Relaxed surfaces of CsKLa2Th2Ti2O12 (Pmma)

Miller indices refer to the conventional cell with roughly a = 5.6 Å, b = 5.6 Å, c = 20.1 Å. A slab's termination, or an adsorbate's site, needn't be the most stable one. Unless it was free, the lattice is the bulk crystal's, which may come from another functional.

A (001) slab (2 Cs, 2 K, 4 La, 24 O, 4 Th and 4 Ti atoms), relaxed in r2SCAN:
40
Lattice="5.5887 0 0 0 5.5928 0 0 0 33.9157" pbc="T T F"
Cs 0 1.398 8.11
O 2.794 1.398 8.887
O 0 4.195 8.887
K 2.794 4.195 8.913
Ti 2.794 1.398 10.601
Ti 0 4.195 10.601
O 1.404 2.803 11.049
O 4.185 2.803 11.049
O 1.404 5.586 11.049
O 4.185 5.586 11.049
La 0 1.398 12.843
La 2.794 4.195 12.86
O 1.396 0.001 14.155
O 4.193 0.001 14.155
O 1.396 2.795 14.155
O 4.193 2.795 14.155
Th 2.794 1.398 15.555
Th 0 4.195 15.556
O 1.397 0 16.958
O 4.191 0 16.958
O 1.397 2.796 16.958
O 4.191 2.796 16.958
Th 0 1.398 18.36
Th 2.794 4.195 18.36
O 1.396 2.798 19.761
O 4.193 2.798 19.761
O 1.396 5.591 19.761
O 4.193 5.591 19.761
La 2.794 1.398 21.055
La 0 4.195 21.073
O 1.404 0.006 22.866
O 4.185 0.006 22.866
O 1.404 2.79 22.866
O 4.185 2.79 22.866
Ti 0 1.398 23.315
Ti 2.794 4.195 23.315
O 0 1.398 25.029
K 2.794 1.398 25.003
O 2.794 4.195 25.029
Cs 0 4.195 25.806

A (112) slab (6 Cs, 6 K, 12 La, 72 O, 12 Th and 12 Ti atoms), relaxed in r2SCAN:
120
Lattice="7.9065 0 0 -0.0058 21.6139 0 0 0 28.6304" pbc="T T F"
O 2.946 9.253 8.172
O 6.903 9.319 8.198
Ti 0.97 9.681 8.621
Ti 4.9 9.682 8.607
O 0.97 5.807 8.944
O 4.931 5.812 8.946
O 4.814 11.278 9.123
O 1.05 11.263 9.174
La 2.948 6.942 9.413
La 6.903 6.953 9.422
O 2.96 2.592 9.78
O 6.912 2.588 9.781
Cs 4.923 15.256 9.936
O 0.984 8.609 10.115
O 4.91 8.635 10.117
Th 0.979 3.839 10.327
Th 4.932 3.84 10.328
K 1.007 15.431 10.424
O 0.985 20.989 10.442
O 4.937 20.986 10.442
O 2.953 5.144 10.837
O 6.907 5.137 10.828
Th 2.965 0.589 11.036
Th 6.915 0.588 11.036
K 2.951 10.935 10.993
Cs 6.843 11.564 11.083
O 2.952 17.282 11.369
O 6.941 17.291 11.372
O 0.985 1.868 11.622
O 4.937 1.868 11.622
La 0.988 19.013 11.757
La 4.94 19.002 11.76
O 2.949 7.991 11.886
O 6.9 7.954 11.872
O 3.027 14.532 12.042
O 6.88 14.541 12.029
Ti 0.952 8.402 12.155
Ti 4.924 8.401 12.164
O 2.966 20.189 12.302
O 6.914 20.188 12.301
O 0.981 4.412 12.634
O 4.926 4.411 12.634
O 0.931 10.018 12.741
O 4.942 10.009 12.764
Ti 2.988 16.111 12.792
Ti 6.915 16.119 12.788
O 0.994 16.411 13.062
O 4.949 16.471 13.076
La 6.905 5.642 13.157
La 2.951 5.664 13.169
O 2.962 1.113 13.39
O 6.915 1.111 13.388
O 0.956 7.296 13.721
O 4.942 7.288 13.724
Cs 1.023 13.2 13.746
Th 0.984 2.397 13.966
Th 4.935 2.396 13.967
K 4.955 13.72 13.951
O 0.987 19.365 14.083
O 4.941 19.378 14.086
O 2.957 3.695 14.548
O 6.911 3.682 14.545
K 6.897 9.34 14.68
Th 2.961 20.663 14.664
Th 6.916 20.664 14.663
Cs 2.922 9.86 14.884
O 2.989 15.764 14.909
O 6.909 15.772 14.907
O 0.989 0.333 15.24
O 4.942 0.335 15.242
La 0.993 17.396 15.461
La 4.946 17.418 15.473
O 2.95 6.649 15.568
O 6.902 6.589 15.555
Ti 0.957 6.949 15.839
Ti 4.937 6.941 15.842
O 3.014 13.042 15.89
O 6.909 13.051 15.867
O 2.964 18.648 15.996
O 6.925 18.649 15.997
O 0.979 2.871 16.329
O 4.937 2.872 16.33
Ti 2.992 14.658 16.475
Ti 6.928 14.659 16.467
O 0.918 8.528 16.589
O 4.971 8.519 16.601
O 0.996 15.069 16.744
O 4.951 15.106 16.758
La 2.957 4.047 16.874
La 6.911 4.058 16.87
O 2.96 21.192 17.008
O 6.914 21.192 17.008
O 0.992 5.778 17.261
O 4.91 5.769 17.259
Cs 5.008 11.496 17.547
Th 0.986 0.858 17.595
Th 4.942 0.858 17.595
K 0.993 12.125 17.638
O 0.992 17.916 17.793
O 4.944 17.923 17.802
O 2.959 2.071 18.188
O 6.914 2.074 18.189
K 2.937 7.629 18.207
Th 2.965 19.221 18.303
Th 6.919 19.22 18.303
O 6.941 14.425 18.513
O 2.961 14.451 18.515
Cs 6.928 7.804 18.694
O 4.939 20.472 18.85
O 0.985 20.468 18.851
La 0.997 16.118 19.218
La 4.948 16.107 19.208
O 2.894 11.797 19.456
O 7.037 11.782 19.508
O 6.92 17.248 19.684
O 2.974 17.253 19.686
Ti 2.975 13.379 20.009
Ti 6.951 13.378 20.023
O 4.948 13.741 20.433
O 0.999 13.807 20.459

A (113) slab (8 Cs, 8 K, 16 La, 96 O, 16 Th and 16 Ti atoms), relaxed in r2SCAN:
160
Lattice="7.9065 0 0 3.9446 23.3517 0 0 0 29.7099" pbc="T T F"
Cs 2.677 14.338 8.206
K 5.025 18.372 8.187
O 2.938 10.476 8.304
O 6.91 10.542 8.397
O 4.925 6.972 8.63
O 8.867 6.968 8.627
Ti 4.859 10.812 8.848
Ti 8.852 10.788 8.866
O 2.958 3.622 8.974
O 6.907 3.619 8.973
O 4.944 0.328 9.141
O 0.989 0.339 9.153
La 2.939 7.953 9.272
La 6.893 7.967 9.29
O 8.99 12.345 9.549
O 4.72 12.383 9.492
O 10.943 19.928 9.508
O 6.863 19.966 9.55
O 2.99 17.032 9.633
Th 0.973 4.735 9.705
Th 4.928 4.738 9.705
O 6.936 17.106 9.676
Th 2.967 1.409 9.92
Th 6.909 1.407 9.919
La 8.893 21.459 10.11
O 4.88 9.645 10.227
O 8.893 9.597 10.224
La 4.94 21.507 10.153
O 2.947 5.985 10.389
O 6.9 5.98 10.386
Ti 10.868 18.487 10.609
O 0.981 2.625 10.684
O 4.936 2.622 10.683
Ti 6.963 18.517 10.657
O 6.929 22.611 10.867
O 10.853 22.604 10.865
Cs 5.007 15.49 11.023
O 4.932 18.737 11.035
O 8.922 18.805 11.045
K 8.887 16.023 11.346
K 2.936 11.576 11.458
Cs 6.851 12.152 11.559
O 6.885 8.614 11.847
O 2.941 8.639 11.872
O 0.974 4.994 12.05
O 4.922 4.992 12.05
Ti 8.858 8.972 12.244
O 2.96 1.581 12.313
O 6.912 1.579 12.312
Ti 4.919 8.978 12.252
O 4.94 21.497 12.499
O 8.892 21.491 12.489
O 6.951 17.743 12.736
O 10.858 17.729 12.729
La 2.945 6.097 12.781
La 6.9 6.082 12.775
Th 0.978 2.747 13.082
Th 4.934 2.749 13.086
O 4.938 10.485 13.072
O 8.834 10.489 13.051
O 2.992 14.889 13.132
O 6.931 14.898 13.156
Th 6.916 22.674 13.257
Th 10.862 22.675 13.26
La 4.943 19.305 13.503
La 8.905 19.329 13.526
O 4.934 7.668 13.618
O 8.854 7.677 13.616
O 2.952 3.966 13.783
O 6.906 3.964 13.789
O 0.988 0.523 14.004
O 4.94 0.521 14.005
Ti 2.982 16.373 14.011
Ti 6.938 16.383 14.033
O 6.917 20.455 14.216
O 10.878 20.457 14.217
O 4.954 16.702 14.383
O 8.906 16.691 14.385
Cs 8.922 13.337 14.55
K 4.957 13.842 14.837
K 6.894 9.51 14.873
Cs 2.929 10.015 15.159
O 6.897 6.65 15.327
O 2.945 6.66 15.325
O 0.973 2.894 15.493
O 4.934 2.896 15.494
Ti 4.913 6.969 15.677
Ti 8.869 6.979 15.699
O 6.911 22.83 15.705
O 10.863 22.829 15.706
O 4.945 19.388 15.921
O 8.899 19.386 15.927
O 2.997 15.675 16.094
O 6.917 15.684 16.092
La 2.946 4.023 16.184
La 6.908 4.047 16.207
Th 0.99 0.677 16.45
Th 4.935 0.678 16.452
O 4.921 8.454 16.553
O 8.859 8.463 16.578
O 6.913 12.866 16.638
Th 6.917 20.602 16.624
Th 10.873 20.605 16.628
O 3.017 12.863 16.659
La 4.951 17.27 16.935
La 8.906 17.255 16.928
O 0.993 5.623 16.981
O 4.9 5.609 16.974
O 2.96 1.861 17.221
O 6.912 1.855 17.211
O 4.939 21.773 17.398
O 8.891 21.77 17.397
Ti 2.993 14.38 17.466
Ti 6.933 14.374 17.458
O 6.929 18.359 17.66
O 10.877 18.358 17.66
O 8.91 14.713 17.837
O 4.966 14.738 17.863
Cs 5 11.199 18.151
K 8.915 11.775 18.252
K 2.964 7.328 18.364
O 2.93 4.546 18.665
O 6.919 4.615 18.675
Cs 6.844 7.862 18.687
O 0.998 0.748 18.844
O 4.922 0.74 18.843
O 6.915 20.73 19.027
O 10.87 20.727 19.026
Ti 4.888 4.835 19.053
Ti 0.983 4.864 19.101
O 4.951 17.372 19.324
O 8.904 17.366 19.321
O 6.971 13.706 19.483
O 2.958 13.755 19.485
La 6.912 1.845 19.557
La 2.959 1.893 19.6
Th 4.942 21.944 19.791
Th 8.884 21.943 19.79
O 4.915 6.246 20.034
Th 6.923 18.614 20.005
Th 10.879 18.616 20.005
O 8.861 6.32 20.077
O 0.909 3.423 20.202
O 4.989 3.386 20.16
O 2.861 11.006 20.161
O 7.131 10.968 20.218
La 4.958 15.385 20.42
La 8.912 15.398 20.438
O 6.908 23.024 20.569
O 10.862 23.013 20.557
O 4.944 19.733 20.737
O 8.893 19.729 20.736
Ti 2.999 12.564 20.844
Ti 6.992 12.539 20.862
O 2.984 16.384 21.083
O 6.926 16.38 21.08
O 4.941 12.809 21.313
O 8.913 12.876 21.406
K 6.826 4.98 21.523
Cs 9.174 9.014 21.504

A (113) slab (8 Cs, 8 K, 16 La, 96 O, 16 Th and 16 Ti atoms), relaxed in r2SCAN with the first 68 atoms held:
160
Lattice="7.9065 0 0 3.9446 23.3517 0 0 0 30.3942" pbc="T T F"
Ti 4.937 8.989 12.466
Ti 8.89 8.987 12.464
O 2.963 1.506 12.643
O 6.916 1.506 12.643
O 4.932 21.438 12.924
O 8.885 21.44 12.921
La 6.915 6.041 13.022
La 2.961 6.053 13.03
O 6.919 17.761 13.049
O 10.855 17.761 13.048
O 4.937 10.466 13.336
O 8.89 10.465 13.336
Th 0.986 2.714 13.355
Th 4.939 2.714 13.355
Th 6.909 22.645 13.633
Th 10.862 22.646 13.634
O 2.958 14.894 13.652
O 6.912 14.894 13.653
O 4.946 7.598 13.941
O 8.883 7.599 13.94
La 4.934 19.306 13.959
La 8.887 19.319 13.967
O 2.963 3.921 14.065
O 6.916 3.919 14.068
O 0.988 0.502 14.346
O 4.941 0.502 14.346
Ti 2.958 16.37 14.523
Ti 6.912 16.373 14.524
O 6.908 20.435 14.625
O 10.865 20.436 14.625
O 8.888 16.761 14.744
O 4.936 16.753 14.758
Cs 8.89 13.289 15.001
K 6.915 9.482 15.051
K 4.937 13.869 15.343
Cs 2.961 10.063 15.393
O 6.915 6.599 15.636
O 2.963 6.59 15.651
O 0.986 2.916 15.769
O 4.943 2.916 15.769
Ti 4.939 6.979 15.87
Ti 8.893 6.982 15.871
O 6.91 22.85 16.048
O 10.863 22.85 16.049
O 4.935 19.433 16.326
O 8.888 19.431 16.329
La 2.964 4.033 16.427
La 6.917 4.046 16.435
O 2.968 15.753 16.454
O 6.905 15.753 16.453
O 4.939 8.457 16.741
O 8.893 8.458 16.742
Th 0.989 0.706 16.761
Th 4.942 0.706 16.761
Th 6.912 20.638 17.039
Th 10.865 20.638 17.039
O 2.961 12.887 17.058
O 6.915 12.886 17.058
O 0.996 5.59 17.347
O 4.932 5.591 17.345
La 4.937 17.311 17.372
La 8.89 17.298 17.365
O 2.966 1.911 17.473
O 6.919 1.913 17.47
O 4.935 21.846 17.751
O 8.888 21.846 17.751
Ti 2.961 14.365 17.93
Ti 6.915 14.362 17.928
Cs 8.872 18.124 8.242
O 2.962 10.409 8.696
O 6.907 10.47 8.73
K 4.926 18.213 8.688
O 4.943 6.873 8.879
O 8.887 6.872 8.877
Ti 4.93 10.758 9.203
Ti 8.907 10.754 9.202
O 2.963 3.536 9.265
O 6.915 3.536 9.267
O 0.987 0.243 9.489
O 4.939 0.24 9.486
La 2.961 7.89 9.515
La 6.915 7.899 9.529
O 6.893 19.872 9.877
O 10.874 19.882 9.878
Th 0.986 4.668 9.968
Th 4.939 4.668 9.968
O 4.848 12.239 9.989
O 8.987 12.223 9.998
O 2.913 17.075 10.089
O 6.93 17.058 10.101
Th 2.964 1.322 10.242
Th 6.915 1.321 10.242
O 4.928 9.474 10.522
O 8.9 9.464 10.518
La 4.931 21.411 10.546
La 8.883 21.399 10.543
O 2.962 5.924 10.653
O 6.915 5.926 10.65
O 0.986 2.551 10.98
O 4.939 2.55 10.98
Ti 6.902 18.466 11.124
Ti 10.85 18.476 11.121
O 6.911 22.538 11.234
O 10.859 22.538 11.234
Cs 4.875 15.384 11.373
O 4.93 18.79 11.395
O 8.885 18.815 11.409
K 2.966 11.705 11.768
K 8.887 15.966 11.81
Cs 6.915 12.238 11.957
O 2.961 8.598 12.171
O 6.916 8.586 12.179
O 0.987 4.941 12.31
O 4.937 4.94 12.31
O 6.914 18.411 18.085
O 10.864 18.411 18.085
O 4.936 14.766 18.215
O 8.89 14.753 18.223
Cs 4.936 11.114 18.437
K 2.964 7.385 18.584
K 8.885 11.647 18.626
O 2.967 4.537 18.985
O 6.921 4.561 18.999
Cs 6.976 7.968 19.021
O 0.993 0.813 19.16
O 4.941 0.814 19.16
Ti 1.001 4.876 19.273
Ti 4.949 4.886 19.27
O 6.912 20.801 19.415
O 10.865 20.8 19.414
O 4.936 17.426 19.744
O 8.889 17.428 19.741
La 6.92 1.94 19.848
La 2.968 1.953 19.851
O 2.951 13.887 19.876
O 6.923 13.877 19.873
Th 4.936 22.03 20.152
Th 8.887 22.03 20.152
O 4.921 6.293 20.293
O 8.938 6.277 20.305
O 2.864 11.129 20.396
O 7.004 11.113 20.405
Th 6.913 18.683 20.427
Th 10.865 18.684 20.426
O 0.977 3.47 20.517
O 4.958 3.48 20.517
La 4.936 15.453 20.865
La 8.89 15.462 20.879
O 6.912 23.111 20.908
O 10.864 23.109 20.905
O 4.936 19.816 21.127
O 8.888 19.816 21.129
Ti 2.944 12.598 21.192
Ti 6.921 12.594 21.192
O 2.964 16.479 21.517
O 6.908 16.478 21.515
K 6.925 5.139 21.707
O 4.944 12.882 21.664
O 8.889 12.942 21.698
Cs 2.979 5.228 22.153

A (111) slab (6 Cs, 6 K, 12 La, 72 O, 12 Th and 12 Ti atoms), relaxed in r2SCAN:
120
Lattice="7.9065 0 0 3.9504 20.5006 0 0 0 27.695" pbc="T T F"
O 6.907 7.075 8.154
O 2.957 7.153 8.173
O 4.943 18.66 8.437
O 8.895 18.657 8.436
Ti 4.932 7.577 8.525
Ti 8.853 7.578 8.512
O 8.763 9.245 8.735
O 5.018 9.236 8.789
Th 6.918 19.994 8.872
Th 10.869 19.994 8.872
O 0.987 0.805 9.003
O 4.941 0.803 9.003
Cs 8.87 13.03 8.99
K 4.96 13.324 9.449
O 0.984 3.889 9.532
O 4.928 3.882 9.531
La 2.955 5.01 9.785
La 6.906 4.997 9.782
O 6.909 15.35 10.048
O 2.985 15.365 10.05
La 4.945 17.04 10.139
La 8.897 17.029 10.141
O 4.945 6.804 10.189
O 8.866 6.836 10.187
O 6.922 18.369 10.416
O 10.871 18.371 10.416
K 6.909 9.153 10.665
Cs 2.897 9.709 10.661
O 2.964 0.55 10.901
O 6.917 0.552 10.901
Th 0.984 1.981 11.061
Th 4.937 1.981 11.062
O 2.921 12.777 11.185
O 6.984 12.763 11.2
O 2.958 3.292 11.398
O 6.912 3.296 11.404
Ti 2.96 14.462 11.662
Ti 6.942 14.452 11.666
O 4.949 14.81 11.853
O 8.901 14.873 11.864
O 2.952 6.329 12.011
O 6.909 6.355 12.018
Ti 4.915 6.831 12.226
Ti 8.878 6.834 12.235
O 4.943 17.905 12.32
O 8.897 17.917 12.321
O 4.894 8.516 12.566
O 8.896 8.514 12.59
Th 6.918 19.31 12.664
Th 10.871 19.311 12.664
O 0.989 0.171 12.858
O 4.942 0.175 12.859
Cs 4.967 11.723 13.036
K 8.909 12.281 13.162
O 0.978 2.92 13.367
O 4.939 2.923 13.367
La 2.956 4.208 13.624
La 6.91 4.228 13.632
O 2.957 14.535 13.762
O 6.94 14.528 13.765
O 4.917 5.972 13.93
O 8.9 5.966 13.933
La 4.947 16.273 14.063
La 8.901 16.293 14.071
O 6.918 17.578 14.328
O 10.879 17.58 14.328
K 2.948 8.219 14.533
Cs 6.89 8.778 14.659
O 6.915 20.326 14.836
O 10.868 20.329 14.837
Th 0.986 1.189 15.031
Th 4.939 1.19 15.031
O 2.961 11.986 15.105
O 6.963 11.985 15.129
O 2.96 2.584 15.374
O 6.914 2.596 15.375
Ti 2.979 13.666 15.46
Ti 6.942 13.669 15.469
O 4.948 14.146 15.677
O 8.905 14.172 15.684
O 2.956 5.628 15.831
O 6.908 5.69 15.842
Ti 4.915 6.049 16.029
Ti 8.897 6.039 16.033
O 4.945 17.204 16.291
O 8.899 17.209 16.297
O 4.873 7.737 16.495
O 8.935 7.724 16.51
Th 6.92 18.519 16.633
Th 10.873 18.519 16.634
O 4.94 19.949 16.794
O 8.893 19.95 16.794
Cs 8.96 10.791 17.034
K 4.948 11.348 17.03
O 0.986 2.129 17.279
O 4.935 2.131 17.279
O 2.99 13.665 17.508
O 6.911 13.696 17.506
La 2.96 3.471 17.554
La 6.912 3.461 17.556
O 8.872 5.136 17.645
O 4.948 5.151 17.647
La 4.95 15.504 17.913
La 8.901 15.491 17.91
K 6.897 7.177 18.246
O 6.929 16.618 18.164
O 10.873 16.612 18.163
Cs 2.987 7.471 18.705
O 6.915 19.697 18.692
O 10.87 19.696 18.692
Th 0.988 0.507 18.823
Th 4.939 0.507 18.823
O 6.839 11.265 18.906
O 3.094 11.256 18.96
Ti 3.004 12.923 19.183
Ti 6.925 12.923 19.17
O 2.962 1.844 19.259
O 6.914 1.84 19.258
O 8.9 13.348 19.522
O 4.95 13.426 19.54

A (111) slab (6 Cs, 6 K, 12 La, 72 O, 12 Th and 12 Ti atoms), relaxed in r2SCAN with the first 52 atoms held:
120
Lattice="7.9065 0 0 3.9504 20.5006 0 0 0 28.8759" pbc="T T F"
O 0.987 3.703 12.069
O 4.936 3.703 12.069
La 2.961 4.989 12.322
La 6.915 4.975 12.319
O 2.968 15.276 12.33
O 6.905 15.276 12.328
O 4.946 6.749 12.669
O 8.883 6.75 12.667
La 8.89 17.036 12.675
La 4.937 17.05 12.678
O 6.915 18.322 12.928
O 10.864 18.322 12.928
K 6.915 8.895 13.09
Cs 2.961 9.556 13.219
O 2.963 0.572 13.468
O 6.916 0.572 13.468
Th 0.986 1.948 13.739
Th 4.939 1.948 13.739
O 2.961 12.773 13.852
O 6.915 12.772 13.851
O 2.963 3.322 14.007
O 6.916 3.321 14.011
Ti 2.961 14.457 14.183
Ti 6.915 14.454 14.182
O 4.937 14.896 14.26
O 8.892 14.893 14.277
O 2.963 6.367 14.616
O 6.915 6.37 14.599
Ti 4.939 6.806 14.693
Ti 8.893 6.809 14.694
O 4.938 17.941 14.869
O 8.891 17.942 14.865
O 4.939 8.49 15.024
O 8.893 8.491 15.024
Th 6.915 19.315 15.137
Th 10.868 19.315 15.137
O 0.988 0.191 15.408
O 4.941 0.191 15.408
Cs 4.939 11.707 15.657
K 8.893 12.368 15.786
O 0.986 2.941 15.948
O 4.943 2.941 15.948
La 2.964 4.213 16.198
La 6.917 4.227 16.201
O 2.954 14.514 16.207
O 6.924 14.513 16.209
O 4.932 5.987 16.546
O 8.903 5.987 16.548
La 4.939 16.273 16.554
La 8.893 16.288 16.557
O 6.914 17.56 16.807
O 10.871 17.56 16.807
O 0.982 4.349 8.198
O 4.941 4.352 8.199
La 2.961 5.591 8.52
La 6.915 5.605 8.527
O 4.922 7.29 8.929
O 8.906 7.268 8.924
Cs 6.878 9.842 8.882
K 2.97 9.381 9.144
O 2.963 1.344 9.628
O 6.914 1.342 9.629
Th 0.985 2.657 9.897
Th 4.939 2.657 9.897
O 2.962 4.066 10.143
O 6.915 4.063 10.141
O 6.784 13.416 10.139
O 3.024 13.411 10.171
O 8.919 15.494 10.328
O 4.968 15.575 10.348
Ti 2.92 15.062 10.483
Ti 6.848 15.068 10.477
O 2.961 7.043 10.738
O 6.914 7.019 10.736
Ti 4.943 7.525 10.781
Ti 8.884 7.514 10.772
O 4.964 9.262 11
O 8.865 9.252 10.971
O 8.888 18.838 10.987
O 4.936 18.852 10.99
Th 6.913 20.086 11.279
Th 10.865 20.086 11.279
O 0.986 1.009 11.57
O 4.939 1.005 11.569
Cs 8.83 12.261 11.664
K 4.917 12.783 11.86
K 2.983 8.48 17.016
Cs 6.978 9.002 17.212
O 6.915 20.254 17.306
O 10.868 20.258 17.307
Th 0.987 1.177 17.596
Th 4.942 1.177 17.597
O 2.965 2.411 17.886
O 6.919 2.424 17.889
O 2.937 12.001 17.876
O 6.942 12.011 17.905
Ti 2.958 13.738 18.095
Ti 6.924 13.749 18.104
O 4.939 14.22 18.138
O 8.894 14.244 18.14
Ti 4.981 6.201 18.393
Ti 8.959 6.195 18.399
O 2.932 5.688 18.528
O 6.888 5.769 18.548
O 9.023 7.847 18.737
O 4.876 7.852 18.705
O 4.939 17.197 18.733
O 8.893 17.2 18.735
Th 6.916 18.606 18.979
Th 10.868 18.606 18.979
O 4.938 19.919 19.248
O 8.893 19.921 19.247
K 4.931 11.882 19.732
O 2.978 13.973 19.947
Cs 8.929 11.421 19.994
O 6.901 13.995 19.952
La 8.892 15.658 20.349
La 4.94 15.671 20.356
O 6.919 16.914 20.678
O 10.866 16.911 20.677
